Relaxed point defects in HfTiN2 (P4/mmm)

Each is one defect in a periodic cell, named by the atoms that it adds and removes. Nearby atoms may have rearranged, and its site needn't be the most stable one. Unless it was free, the lattice is the bulk crystal's, which may come from another functional.

P in place of one N atom (Hf17N33PTi17), relaxed in r2SCAN:
68
Lattice="3.1161 0 8.7898 6.2323 -6.2323 -4.3949 9.3484 3.1161 0" pbc="T T T"
Ti 10.906 -4.674 -2.197
Ti 7.888 -4.545 -2.205
N 6.231 -3.078 -2.197
N 9.384 -3.078 -2.197
N 12.432 -3.113 -2.183
P 15.581 -3.116 -2.197
Ti 7.784 -1.561 -2.198
Ti 10.873 -1.564 -2.195
Ti 13.917 -1.431 -2.197
N 7.801 -4.656 0.02
N 10.908 -4.671 -0.01
Hf 6.233 -3.127 0
Hf 9.355 -3.111 0.008
Hf 12.479 -3.116 0
N 4.671 -1.56 -0.004
N 7.79 -1.558 0
N 10.91 -1.556 0.004
N 14.015 -1.55 0.033
Hf 3.102 0 0
Hf 6.225 -0.005 -0.008
Hf 9.348 0.01 0
Hf 12.465 0 0
N 7.78 1.54 -0.02
N 10.914 1.55 -0.033
N 4.673 1.554 0.01
Hf 15.585 -3.118 0.187
Ti 10.921 -4.651 2.182
Ti 7.781 -4.633 2.199
N 6.23 -3.118 2.196
N 9.348 -3.116 2.198
N 12.468 -3.119 2.199
Ti 4.708 -1.553 2.195
Ti 7.796 -1.556 2.198
Ti 10.895 -1.566 2.2
Ti 13.981 -1.536 2.215
N 3.148 -0.003 2.183
N 6.197 -0.038 2.197
N 9.35 -0.038 2.197
N 12.498 -0.036 2.2
Ti 7.693 1.429 2.205
Ti 11.012 1.431 2.197
N 15.578 -3.118 2.28
N 7.783 -4.657 4.375
N 10.919 -4.659 4.36
Hf 6.229 -3.114 4.384
Hf 9.35 -3.122 4.396
Hf 12.476 -3.113 4.385
Hf 15.595 -3.116 4.42
N 4.669 -1.559 4.383
N 7.79 -1.557 4.395
N 10.907 -1.559 4.394
N 14.028 -1.557 4.407
Hf 3.102 0 4.37
Hf 6.221 -0.003 4.405
Hf 9.347 0.006 4.394
Hf 12.468 -0.002 4.406
N 7.778 1.543 4.43
N 10.914 1.54 4.415
N 3.119 0.002 6.51
N 6.199 -3.081 6.589
Ti 4.716 -1.58 6.574
Ti 7.802 -1.551 6.59
N 6.229 0.003 6.591
N 9.349 0 6.592
N 12.467 0.002 6.594
Ti 7.776 1.535 6.608
Ti 10.916 1.517 6.591
Hf 3.112 0.002 8.603
